Relaxed structures from a DFT study of Ni at the (11-21)[1-100] symmetric tilt grain boundary in hcp Ru

They can include metastable forms and reference structures, such as a clean host or a free molecule. Learned potentials proposed many of the starting structures, and made any amorphous part.

A periodic cell (NiRu159), relaxed in r2SCAN with the first 28 atoms held:
160
Lattice="9.3673 0 0 -4.6836 8.9433 0 0 0 25.8807" pbc="T T T"
Ru 2.342 2.517 0
Ru 7.025 2.517 0
Ru 0 6.989 0
Ru 4.684 6.989 0
Ru 1.033 0.376 0.723
Ru 5.717 0.376 0.723
Ru -1.309 4.848 0.723
Ru 3.375 4.848 0.723
Ru 0.158 2.822 1.337
Ru 4.842 2.822 1.337
Ru -2.184 7.294 1.337
Ru 2.5 7.294 1.337
Ru 3.35 0.806 1.944
Ru 8.034 0.806 1.944
Ru 1.008 5.278 1.944
Ru 5.692 5.278 1.944
Ru 1.333 0.806 23.937
Ru 6.017 0.806 23.937
Ru -1.008 5.278 23.937
Ru 3.675 5.278 23.937
Ru -0.158 2.822 24.543
Ru 4.526 2.822 24.543
Ru -2.5 7.294 24.543
Ru 2.184 7.294 24.543
Ru 3.65 0.376 25.157
Ru 8.334 0.376 25.157
Ru 1.309 4.848 25.157
Ru 5.992 4.848 25.157
Ru 2.495 3.224 2.609
Ru 7.179 3.225 2.609
Ru 0.154 7.696 2.609
Ru 4.837 7.696 2.609
Ru -1.373 5.667 3.25
Ru 0.969 1.197 3.251
Ru 5.653 1.197 3.252
Ru 3.311 5.668 3.25
Ru 0.186 3.648 3.889
Ru 4.87 3.65 3.887
Ru -2.156 8.121 3.887
Ru 2.527 8.121 3.888
Ru 3.305 1.616 4.543
Ru 7.989 1.616 4.538
Ru 0.963 6.089 4.542
Ru 5.648 6.09 4.541
Ru 2.522 4.058 5.192
Ru 7.209 4.055 5.194
Ru 0.182 8.529 5.193
Ru 4.864 8.53 5.192
Ru 0.964 2.025 5.838
Ru 5.648 2.025 5.837
Ru -1.377 6.497 5.838
Ru 3.306 6.499 5.837
Ru 0.178 4.464 6.474
Ru 4.86 4.462 6.471
Ru -2.165 8.935 6.474
Ru 2.52 8.939 6.476
Ru 3.307 2.428 7.111
Ru 7.991 2.432 7.13
Ru 0.965 6.897 7.114
Ru 5.65 6.898 7.109
Ru 0.181 0.394 7.758
Ru 4.864 0.39 7.755
Ru -2.165 4.868 7.753
Ru 2.523 4.868 7.76
Ru 0.959 2.837 8.405
Ru 5.643 2.835 8.399
Ru -1.382 7.305 8.408
Ru 3.302 7.309 8.409
Ru 2.523 0.807 9.064
Ru 7.203 0.806 9.061
Ru 0.18 5.271 9.057
Ru 4.862 5.282 9.05
Ru -1.376 3.257 9.7
Ru 3.316 3.259 9.714
Ru -3.715 7.728 9.698
Ru 0.965 7.715 9.708
Ru 0.158 1.228 10.336
Ru 4.835 1.223 10.326
Ru 2.501 5.705 10.338
Ru -2.189 5.699 10.351
Ru 5.667 3.642 10.973
Ru 0.991 3.657 10.996
Ru -1.336 8.113 11.002
Ru 3.345 8.124 11.005
Ru 2.492 1.633 11.619
Ru 7.172 1.653 11.644
Ru 0.132 6.083 11.63
Ru 4.844 6.098 11.612
Ni -1.304 4.059 12.191
Ru 3.361 4.085 12.221
Ru -3.646 8.552 12.234
Ru 1.024 8.554 12.213
Ru -0.011 1.974 12.916
Ru 4.708 1.951 12.915
Ru -2.288 6.4 12.899
Ru 2.34 6.426 12.943
Ru 6.005 4.101 13.608
Ru 1.308 4.104 13.665
Ru -1.049 8.584 13.654
Ru 3.644 8.571 13.659
Ru 2.167 1.659 14.284
Ru 6.875 1.673 14.286
Ru -0.144 6.143 14.275
Ru 4.522 6.123 14.276
Ru -1.001 3.689 14.863
Ru 3.688 3.674 14.864
Ru -3.349 8.136 14.877
Ru 1.339 8.152 14.888
Ru -0.151 1.256 15.535
Ru 4.529 1.255 15.54
Ru -2.493 5.72 15.537
Ru 2.198 5.725 15.547
Ru 1.377 3.28 16.19
Ru 6.057 3.284 16.176
Ru -0.972 7.754 16.181
Ru 3.715 7.756 16.185
Ru 2.154 0.827 16.823
Ru 6.837 0.829 16.824
Ru -0.185 5.302 16.822
Ru 4.501 5.298 16.818
Ru -0.962 2.864 17.458
Ru 3.721 2.858 17.472
Ru -3.306 7.328 17.474
Ru 1.377 7.327 17.474
Ru -0.183 0.416 18.124
Ru 4.501 0.414 18.124
Ru -2.524 4.886 18.12
Ru 2.161 4.885 18.129
Ru 1.376 2.446 18.769
Ru 6.06 2.447 18.766
Ru -0.967 6.918 18.77
Ru 3.717 6.917 18.771
Ru 2.162 0.005 19.407
Ru 6.845 0.007 19.407
Ru -0.18 4.476 19.405
Ru 4.505 4.477 19.407
Ru -0.968 2.04 20.044
Ru 3.716 2.04 20.042
Ru -3.31 6.511 20.042
Ru 1.373 6.513 20.044
Ru 2.158 4.07 20.689
Ru 6.842 4.069 20.687
Ru -0.184 8.542 20.689
Ru 4.5 8.541 20.688
Ru 1.376 1.627 21.337
Ru 6.06 1.628 21.338
Ru -0.965 6.098 21.339
Ru 3.718 6.099 21.338
Ru -0.188 3.656 21.992
Ru 4.496 3.656 21.991
Ru -2.53 8.128 21.991
Ru 2.154 8.128 21.992
Ru 3.713 1.203 22.631
Ru 8.397 1.204 22.629
Ru 1.371 5.675 22.631
Ru 6.055 5.675 22.63
Ru 2.185 3.228 23.272
Ru 6.869 3.228 23.272
Ru -0.157 7.699 23.272
Ru 4.527 7.699 23.272

A periodic cell (NiRu159), relaxed in r2SCAN with the first 28 atoms held:
160
Lattice="9.3673 0 0 -4.6836 8.9433 0 0 0 25.8807" pbc="T T T"
Ru 2.342 2.517 0
Ru 7.025 2.517 0
Ru 0 6.989 0
Ru 4.684 6.989 0
Ru 1.033 0.376 0.723
Ru 5.717 0.376 0.723
Ru -1.309 4.848 0.723
Ru 3.375 4.848 0.723
Ru 0.158 2.822 1.337
Ru 4.842 2.822 1.337
Ru -2.184 7.294 1.337
Ru 2.5 7.294 1.337
Ru 3.35 0.806 1.944
Ru 8.034 0.806 1.944
Ru 1.008 5.278 1.944
Ru 5.692 5.278 1.944
Ru 1.333 0.806 23.937
Ru 6.017 0.806 23.937
Ru -1.008 5.278 23.937
Ru 3.675 5.278 23.937
Ru -0.158 2.822 24.543
Ru 4.526 2.822 24.543
Ru -2.5 7.294 24.543
Ru 2.184 7.294 24.543
Ru 3.65 0.376 25.157
Ru 8.334 0.376 25.157
Ru 1.309 4.848 25.157
Ru 5.992 4.848 25.157
Ru 2.498 3.23 2.608
Ru 7.182 3.23 2.608
Ru 0.156 7.702 2.609
Ru 4.84 7.702 2.609
Ru 5.654 1.206 3.249
Ru -1.369 5.676 3.249
Ru 3.313 5.678 3.249
Ru 0.972 1.204 3.251
Ru 0.191 3.66 3.888
Ru 4.873 3.661 3.888
Ru -2.152 8.131 3.886
Ru 2.532 8.132 3.89
Ru 3.309 1.629 4.543
Ru 7.995 1.632 4.541
Ru 0.968 6.103 4.542
Ru 5.652 6.104 4.542
Ru 2.529 4.075 5.193
Ru 7.214 4.077 5.192
Ru 0.189 8.547 5.193
Ru 4.872 8.546 5.194
Ru 0.972 2.045 5.837
Ru 5.658 2.043 5.833
Ru -1.37 6.52 5.84
Ru 3.315 6.517 5.837
Ru 2.526 0.016 6.488
Ru 7.211 0.014 6.471
Ru 0.186 4.482 6.474
Ru 4.868 4.484 6.472
Ru 3.319 2.452 7.108
Ru 7.998 2.452 7.113
Ru 0.974 6.918 7.11
Ru 5.657 6.923 7.113
Ru 0.192 0.423 7.758
Ru 4.876 0.42 7.752
Ru -2.151 4.893 7.757
Ru 2.534 4.892 7.753
Ru 0.974 2.861 8.407
Ru 5.658 2.869 8.399
Ru -1.368 7.337 8.407
Ru 3.312 7.338 8.411
Ru 2.536 0.84 9.058
Ru 7.212 0.842 9.071
Ru 0.193 5.304 9.066
Ru 4.876 5.317 9.057
Ru -1.365 3.298 9.694
Ru 3.321 3.297 9.699
Ru -3.705 7.764 9.705
Ru 0.984 7.762 9.695
Ru 0.168 1.272 10.342
Ru 4.845 1.26 10.321
Ru -2.181 5.74 10.339
Ru 2.5 5.729 10.339
Ru 1.024 3.679 11.006
Ru 5.687 3.688 10.993
Ru -1.335 8.17 11.025
Ru 3.35 8.158 11.001
Ni 2.509 1.67 11.537
Ru 7.19 1.679 11.582
Ru 0.167 6.149 11.598
Ru 4.83 6.15 11.625
Ru -1.287 4.12 12.23
Ru 3.368 4.09 12.204
Ru -3.588 8.636 12.231
Ru 1.046 8.587 12.225
Ru 4.622 1.943 12.931
Ru 2.343 6.421 12.937
Ru -0.084 1.951 12.992
Ru -2.364 6.421 12.953
Ru 1.298 4.072 13.641
Ru 5.993 4.066 13.652
Ru -1.041 8.537 13.662
Ru 3.665 8.531 13.66
Ru 2.176 1.611 14.206
Ru 6.856 1.612 14.235
Ru -0.168 6.09 14.276
Ru 4.527 6.088 14.28
Ru -1.023 3.638 14.893
Ru 3.664 3.629 14.879
Ru -3.359 8.122 14.88
Ru 1.334 8.113 14.881
Ru 4.506 1.218 15.538
Ru -2.506 5.693 15.545
Ru 2.177 5.687 15.537
Ru -0.182 1.217 15.553
Ru 1.363 3.241 16.167
Ru 6.044 3.244 16.171
Ru -0.975 7.718 16.188
Ru 3.704 7.715 16.187
Ru 2.146 0.8 16.805
Ru 6.828 0.798 16.819
Ru -0.193 5.266 16.825
Ru 4.488 5.267 16.825
Ru -0.975 2.827 17.479
Ru 3.709 2.828 17.469
Ru -3.315 7.302 17.477
Ru 1.369 7.301 17.474
Ru -0.192 0.388 18.128
Ru 4.492 0.389 18.124
Ru -2.533 4.859 18.124
Ru 2.151 4.858 18.12
Ru 1.367 2.421 18.765
Ru 6.049 2.423 18.768
Ru -0.975 6.893 18.769
Ru 3.709 6.892 18.77
Ru -0.187 4.456 19.407
Ru 4.496 4.454 19.406
Ru -2.529 8.929 19.404
Ru 2.155 8.928 19.403
Ru -0.975 2.022 20.045
Ru 3.708 2.021 20.043
Ru -3.316 6.493 20.043
Ru 1.368 6.493 20.043
Ru 2.153 4.053 20.688
Ru 6.837 4.054 20.689
Ru -0.189 8.525 20.688
Ru 4.495 8.525 20.688
Ru 1.371 1.614 21.338
Ru 6.056 1.614 21.338
Ru -0.969 6.085 21.34
Ru 3.714 6.084 21.339
Ru -0.191 3.646 21.992
Ru 4.493 3.645 21.991
Ru -2.533 8.117 21.991
Ru 2.151 8.117 21.992
Ru 3.71 1.195 22.63
Ru 8.393 1.195 22.63
Ru 1.368 5.666 22.631
Ru 6.051 5.667 22.631
Ru 2.184 3.222 23.271
Ru 6.868 3.223 23.272
Ru -0.158 7.694 23.271
Ru 4.526 7.694 23.272

A periodic cell (NiRu159), relaxed in r2SCAN with the first 28 atoms held:
160
Lattice="9.3673 0 0 -4.6836 8.9433 0 0 0 25.8807" pbc="T T T"
Ru 2.342 2.517 0
Ru 7.025 2.517 0
Ru 0 6.989 0
Ru 4.684 6.989 0
Ru 1.033 0.376 0.723
Ru 5.717 0.376 0.723
Ru -1.309 4.848 0.723
Ru 3.375 4.848 0.723
Ru 0.158 2.822 1.337
Ru 4.842 2.822 1.337
Ru -2.184 7.294 1.337
Ru 2.5 7.294 1.337
Ru 3.35 0.806 1.944
Ru 8.034 0.806 1.944
Ru 1.008 5.278 1.944
Ru 5.692 5.278 1.944
Ru 1.333 0.806 23.937
Ru 6.017 0.806 23.937
Ru -1.008 5.278 23.937
Ru 3.675 5.278 23.937
Ru -0.158 2.822 24.543
Ru 4.526 2.822 24.543
Ru -2.5 7.294 24.543
Ru 2.184 7.294 24.543
Ru 3.65 0.376 25.157
Ru 8.334 0.376 25.157
Ru 1.309 4.848 25.157
Ru 5.992 4.848 25.157
Ru 2.499 3.227 2.608
Ru 7.183 3.227 2.609
Ru 0.157 7.699 2.609
Ru 4.841 7.698 2.611
Ru 0.975 1.2 3.25
Ru 5.657 1.199 3.251
Ru -1.368 5.671 3.25
Ru 3.315 5.671 3.25
Ru 0.193 3.652 3.888
Ru 4.876 3.653 3.889
Ru -2.149 8.124 3.89
Ru 2.534 8.125 3.889
Ru 3.314 1.622 4.541
Ru 7.998 1.621 4.543
Ru 0.972 6.094 4.541
Ru 5.657 6.093 4.542
Ru 2.533 4.064 5.192
Ru 7.218 4.064 5.194
Ru 0.192 8.535 5.194
Ru 4.875 8.534 5.19
Ru 0.977 2.03 5.838
Ru 5.662 2.032 5.837
Ru -1.364 6.503 5.838
Ru 3.319 6.505 5.837
Ru 7.218 -0.001 6.477
Ru 0.191 4.471 6.474
Ru 4.875 4.471 6.474
Ru -2.15 8.941 6.474
Ru 3.323 2.434 7.109
Ru 8.006 2.437 7.114
Ru 0.981 6.907 7.112
Ru 5.662 6.91 7.114
Ru 0.199 0.409 7.774
Ru 4.882 0.405 7.757
Ru -2.145 4.874 7.759
Ru 2.538 4.874 7.753
Ru 0.982 2.848 8.402
Ru 5.665 2.846 8.41
Ru -1.364 7.314 8.407
Ru 3.321 7.315 8.405
Ru 2.548 0.815 9.054
Ru 7.231 0.817 9.06
Ru 0.2 5.287 9.062
Ru 4.889 5.289 9.062
Ru -1.354 3.263 9.704
Ru 3.336 3.272 9.69
Ru -3.692 7.741 9.705
Ru 0.987 7.743 9.703
Ru 0.174 1.246 10.336
Ru 2.506 5.712 10.333
Ru 4.855 1.244 10.354
Ru -2.17 5.699 10.351
Ru 1.024 3.662 11.002
Ru 5.705 3.658 11.005
Ru -1.324 8.127 10.988
Ru 3.358 8.138 10.993
Ru 2.533 1.64 11.59
Ru 7.219 1.643 11.627
Ru 0.175 6.112 11.61
Ru 4.853 6.118 11.607
Ru 3.389 4.099 12.225
Ru 1.055 8.568 12.241
Ru -1.262 4.075 12.264
Ru -3.637 8.596 12.258
Ni 0 1.937 12.938
Ru 4.686 1.961 12.938
Ru -2.351 6.429 12.935
Ru 2.352 6.429 12.941
Ru 1.255 4.079 13.614
Ru -1.06 8.572 13.638
Ru 3.631 8.599 13.622
Ru 5.972 4.102 13.654
Ru 2.142 1.646 14.254
Ru 6.83 1.643 14.293
Ru -0.18 6.115 14.273
Ru 4.51 6.122 14.275
Ru -1.027 3.664 14.878
Ru 3.659 3.66 14.875
Ru -3.361 8.14 14.888
Ru 1.322 8.13 14.892
Ru -0.176 1.248 15.544
Ru 4.51 1.245 15.526
Ru -2.507 5.713 15.547
Ru 2.168 5.7 15.529
Ru 1.351 3.266 16.177
Ru 6.029 3.275 16.191
Ru -0.99 7.747 16.178
Ru 3.689 7.744 16.176
Ru 2.133 0.819 16.82
Ru 6.815 0.816 16.826
Ru -0.203 5.288 16.818
Ru 4.475 5.29 16.818
Ru -0.985 2.85 17.478
Ru 3.7 2.847 17.47
Ru -3.323 7.317 17.474
Ru 1.361 7.316 17.473
Ru -0.201 0.411 18.107
Ru 4.484 0.406 18.124
Ru -2.54 4.876 18.128
Ru 2.144 4.876 18.121
Ru 1.359 2.439 18.766
Ru 6.042 2.437 18.772
Ru -0.983 6.91 18.769
Ru 3.703 6.913 18.767
Ru -0.193 4.471 19.406
Ru 4.49 4.471 19.406
Ru -2.536 8.942 19.403
Ru 2.148 8.941 19.406
Ru -0.98 2.032 20.042
Ru 3.702 2.034 20.043
Ru -3.322 6.507 20.043
Ru 1.362 6.505 20.042
Ru 2.147 4.065 20.687
Ru 6.832 4.066 20.689
Ru -0.195 8.536 20.687
Ru 4.489 8.536 20.691
Ru 1.368 1.622 21.337
Ru 6.052 1.623 21.339
Ru -0.974 6.095 21.339
Ru 3.709 6.094 21.338
Ru -0.194 3.652 21.992
Ru 4.489 3.653 21.991
Ru -2.536 8.125 21.99
Ru 2.147 8.124 21.989
Ru 3.708 1.2 22.63
Ru 8.391 1.201 22.63
Ru 1.366 5.672 22.631
Ru 6.05 5.673 22.631
Ru 2.182 3.227 23.271
Ru 6.865 3.227 23.272
Ru -0.16 7.698 23.271
Ru 4.523 7.698 23.27

A periodic cell (NiRu159), relaxed in r2SCAN with the first 28 atoms held:
160
Lattice="9.3673 0 0 -4.6836 8.9433 0 0 0 25.8807" pbc="T T T"
Ru 2.342 2.517 0
Ru 7.025 2.517 0
Ru 0 6.989 0
Ru 4.684 6.989 0
Ru 1.033 0.376 0.723
Ru 5.717 0.376 0.723
Ru -1.309 4.848 0.723
Ru 3.375 4.848 0.723
Ru 0.158 2.822 1.337
Ru 4.842 2.822 1.337
Ru -2.184 7.294 1.337
Ru 2.5 7.294 1.337
Ru 3.35 0.806 1.944
Ru 8.034 0.806 1.944
Ru 1.008 5.278 1.944
Ru 5.692 5.278 1.944
Ru 1.333 0.806 23.937
Ru 6.017 0.806 23.937
Ru -1.008 5.278 23.937
Ru 3.675 5.278 23.937
Ru -0.158 2.822 24.543
Ru 4.526 2.822 24.543
Ru -2.5 7.294 24.543
Ru 2.184 7.294 24.543
Ru 3.65 0.376 25.157
Ru 8.334 0.376 25.157
Ru 1.309 4.848 25.157
Ru 5.992 4.848 25.157
Ru 2.498 3.232 2.608
Ru 7.182 3.233 2.607
Ru 0.156 7.705 2.608
Ru 4.839 7.705 2.607
Ru 0.97 1.209 3.249
Ru -1.371 5.681 3.25
Ru 3.312 5.681 3.25
Ru 5.654 1.209 3.251
Ru 0.19 3.664 3.89
Ru 4.871 3.666 3.888
Ru -2.153 8.137 3.888
Ru 2.531 8.137 3.889
Ru 3.307 1.638 4.542
Ru 7.991 1.638 4.542
Ru 0.967 6.109 4.542
Ru 5.649 6.111 4.54
Ru 2.528 4.083 5.191
Ru 7.21 4.081 5.19
Ru 0.185 8.555 5.193
Ru 4.869 8.557 5.195
Ru 5.655 2.055 5.836
Ru -1.372 6.524 5.836
Ru 3.311 6.522 5.838
Ru 0.971 2.057 5.851
Ru 2.524 0.023 6.473
Ru 7.207 0.018 6.47
Ru 0.179 4.495 6.47
Ru 4.867 4.495 6.474
Ru 3.312 2.464 7.108
Ru 7.995 2.463 7.107
Ru 0.967 6.932 7.107
Ru 5.653 6.932 7.111
Ru 0.184 0.434 7.755
Ru 4.871 0.435 7.758
Ru -2.158 4.907 7.751
Ru 2.527 4.9 7.755
Ru 0.967 2.881 8.411
Ru 5.654 2.881 8.421
Ru 3.308 7.346 8.411
Ru -1.375 7.353 8.405
Ru 2.536 0.852 9.061
Ru 7.213 0.852 9.056
Ru 0.195 5.332 9.06
Ru 4.879 5.328 9.056
Ru -1.355 3.31 9.685
Ru 3.314 3.317 9.699
Ru -3.706 7.787 9.692
Ru 0.975 7.78 9.693
Ru 4.835 1.277 10.342
Ru 2.478 5.749 10.342
Ru -2.183 5.753 10.336
Ru 0.157 1.284 10.357
Ni 1.012 3.708 10.955
Ru 5.695 3.702 10.988
Ru -1.332 8.176 11.017
Ru 3.344 8.17 10.994
Ru 2.472 1.724 11.581
Ru 7.202 1.687 11.584
Ru 0.176 6.153 11.567
Ru 4.847 6.171 11.581
Ru -1.233 4.125 12.236
Ru -3.625 8.607 12.235
Ru 1.048 8.598 12.227
Ru 3.443 4.135 12.252
Ru 2.318 6.424 12.948
Ru -0.036 1.938 12.967
Ru 4.624 1.938 12.971
Ru -2.395 6.422 12.967
Ru 1.32 4.035 13.602
Ru 5.993 4.052 13.623
Ru -1.024 8.518 13.671
Ru 3.655 8.529 13.667
Ru -0.153 6.056 14.247
Ru 2.19 1.594 14.253
Ru 6.858 1.6 14.252
Ru 4.531 6.069 14.261
Ru -1.004 3.623 14.883
Ru 3.685 3.621 14.897
Ru -3.356 8.098 14.892
Ru 1.329 8.094 14.884
Ru 4.521 1.2 15.55
Ru -2.505 5.675 15.533
Ru 2.172 5.668 15.529
Ru -0.169 1.204 15.55
Ru 1.367 3.23 16.162
Ru 6.053 3.233 16.174
Ru -0.972 7.698 16.182
Ru 3.708 7.695 16.182
Ru 2.15 0.784 16.826
Ru 6.835 0.783 16.822
Ru -0.19 5.251 16.818
Ru 4.494 5.252 16.825
Ru -0.968 2.815 17.476
Ru 3.716 2.815 17.477
Ru -3.31 7.286 17.475
Ru 1.373 7.286 17.472
Ru -0.186 0.374 18.125
Ru 4.497 0.373 18.127
Ru -2.528 4.848 18.125
Ru 2.154 4.846 18.119
Ru 1.37 2.412 18.767
Ru 6.054 2.411 18.766
Ru -0.972 6.88 18.769
Ru 3.712 6.882 18.77
Ru -0.183 4.446 19.405
Ru 4.5 4.446 19.406
Ru -2.526 8.918 19.405
Ru 2.157 8.917 19.404
Ru -0.972 2.012 20.042
Ru 3.712 2.012 20.043
Ru -3.314 6.485 20.044
Ru 1.37 6.484 20.042
Ru 2.156 4.046 20.687
Ru 6.839 4.046 20.688
Ru -0.186 8.517 20.689
Ru 4.497 8.517 20.69
Ru 1.374 1.607 21.339
Ru 6.058 1.607 21.339
Ru -0.968 6.079 21.339
Ru 3.716 6.078 21.339
Ru -0.189 3.64 21.991
Ru 4.495 3.64 21.992
Ru -2.53 8.112 21.993
Ru 2.153 8.112 21.992
Ru 3.711 1.191 22.631
Ru 8.394 1.191 22.63
Ru 1.369 5.662 22.63
Ru 6.053 5.662 22.631
Ru 2.185 3.22 23.271
Ru 6.869 3.22 23.271
Ru -0.156 7.691 23.271
Ru 4.527 7.692 23.271

A periodic cell (NiRu159), relaxed in r2SCAN with the first 28 atoms held:
160
Lattice="9.3673 0 0 -4.6836 8.9433 0 0 0 25.8807" pbc="T T T"
Ru 2.342 2.517 0
Ru 7.025 2.517 0
Ru 0 6.989 0
Ru 4.684 6.989 0
Ru 1.033 0.376 0.723
Ru 5.717 0.376 0.723
Ru -1.309 4.848 0.723
Ru 3.375 4.848 0.723
Ru 0.158 2.822 1.337
Ru 4.842 2.822 1.337
Ru -2.184 7.294 1.337
Ru 2.5 7.294 1.337
Ru 3.35 0.806 1.944
Ru 8.034 0.806 1.944
Ru 1.008 5.278 1.944
Ru 5.692 5.278 1.944
Ru 1.333 0.806 23.937
Ru 6.017 0.806 23.937
Ru -1.008 5.278 23.937
Ru 3.675 5.278 23.937
Ru -0.158 2.822 24.543
Ru 4.526 2.822 24.543
Ru -2.5 7.294 24.543
Ru 2.184 7.294 24.543
Ru 3.65 0.376 25.157
Ru 8.334 0.376 25.157
Ru 1.309 4.848 25.157
Ru 5.992 4.848 25.157
Ru 2.497 3.227 2.608
Ru 7.181 3.227 2.608
Ru 0.155 7.697 2.609
Ru 4.838 7.698 2.607
Ru 5.656 1.199 3.249
Ru -1.371 5.671 3.25
Ru 3.313 5.67 3.25
Ru 0.97 1.198 3.252
Ru 0.188 3.651 3.888
Ru 4.872 3.653 3.886
Ru -2.152 8.124 3.889
Ru 2.532 8.125 3.887
Ru 3.31 1.619 4.538
Ru 7.992 1.622 4.54
Ru 0.967 6.093 4.54
Ru 5.65 6.096 4.542
Ru 2.527 4.061 5.191
Ru 7.212 4.061 5.192
Ru 0.184 8.538 5.192
Ru 4.868 8.538 5.207
Ru 0.972 2.03 5.837
Ru 5.653 2.034 5.837
Ru -1.371 6.497 5.836
Ru 3.311 6.503 5.835
Ru 2.524 -0.001 6.47
Ru 7.208 0 6.469
Ru 0.185 4.467 6.473
Ru 4.867 4.466 6.475
Ru 3.315 2.434 7.107
Ru 7.996 2.43 7.11
Ru 0.97 6.908 7.111
Ru 5.657 6.906 7.108
Ru 2.527 4.875 7.749
Ru 0.187 0.406 7.764
Ru 4.872 0.405 7.767
Ru -2.155 4.874 7.756
Ru 5.649 2.847 8.403
Ru 0.963 2.853 8.412
Ru -1.37 7.318 8.399
Ru 3.309 7.313 8.404
Ru 2.524 0.816 9.052
Ru 7.226 0.82 9.06
Ru 0.191 5.283 9.056
Ru 4.873 5.288 9.052
Ru -1.35 3.275 9.697
Ru 3.308 3.266 9.693
Ru -3.715 7.739 9.71
Ru 0.973 7.739 9.691
Ni 0.151 1.246 10.314
Ru 4.839 1.24 10.33
Ru -2.186 5.713 10.327
Ru 2.496 5.713 10.339
Ru 1.001 3.658 10.974
Ru 5.692 3.662 10.986
Ru -1.337 8.123 10.998
Ru 3.366 8.135 10.992
Ru 2.481 1.631 11.603
Ru 7.179 1.651 11.604
Ru 0.166 6.117 11.602
Ru 4.839 6.116 11.604
Ru -1.31 4.107 12.219
Ru 3.381 4.084 12.218
Ru -3.663 8.579 12.191
Ru 1.045 8.561 12.214
Ru -0.018 1.94 12.913
Ru 4.71 1.948 12.896
Ru -2.361 6.443 12.946
Ru 2.361 6.425 12.922
Ru 1.295 4.091 13.64
Ru 5.975 4.096 13.649
Ru -1.026 8.574 13.656
Ru 3.633 8.567 13.656
Ru 2.166 1.649 14.275
Ru 6.854 1.651 14.289
Ru -0.172 6.116 14.271
Ru 4.527 6.126 14.279
Ru -1.012 3.665 14.881
Ru 3.669 3.666 14.876
Ru -3.35 8.138 14.873
Ru 1.323 8.135 14.878
Ru -0.153 1.249 15.531
Ru 4.523 1.247 15.543
Ru -2.497 5.717 15.54
Ru 2.179 5.716 15.538
Ru 1.364 3.273 16.181
Ru 6.046 3.275 16.185
Ru -0.976 7.745 16.184
Ru 3.709 7.745 16.183
Ru 2.145 0.818 16.817
Ru 6.828 0.819 16.821
Ru -0.192 5.291 16.821
Ru 4.488 5.29 16.822
Ru -0.971 2.848 17.472
Ru 3.712 2.851 17.476
Ru -3.314 7.321 17.472
Ru 1.372 7.32 17.474
Ru -0.189 0.407 18.125
Ru 4.495 0.407 18.123
Ru -2.531 4.878 18.127
Ru 2.153 4.877 18.124
Ru 1.368 2.439 18.769
Ru 6.053 2.439 18.77
Ru -0.973 6.911 18.77
Ru 3.71 6.911 18.77
Ru 2.156 -0.001 19.405
Ru 6.841 -0.001 19.406
Ru -0.185 4.471 19.406
Ru 4.499 4.471 19.407
Ru -0.974 2.035 20.043
Ru 3.711 2.034 20.043
Ru -3.315 6.507 20.044
Ru 1.369 6.507 20.043
Ru 2.154 4.066 20.689
Ru 6.838 4.066 20.688
Ru -0.188 8.537 20.689
Ru 4.495 8.537 20.688
Ru 1.373 1.624 21.338
Ru 6.057 1.623 21.339
Ru -0.969 6.095 21.339
Ru 3.715 6.095 21.339
Ru -0.19 3.653 21.992
Ru 4.493 3.653 21.992
Ru -2.532 8.125 21.991
Ru 2.152 8.125 21.992
Ru 3.711 1.201 22.631
Ru 8.394 1.201 22.631
Ru 1.369 5.672 22.631
Ru 6.053 5.673 22.631
Ru 2.184 3.226 23.272
Ru 6.867 3.227 23.272
Ru -0.158 7.698 23.272
Ru 4.526 7.698 23.272
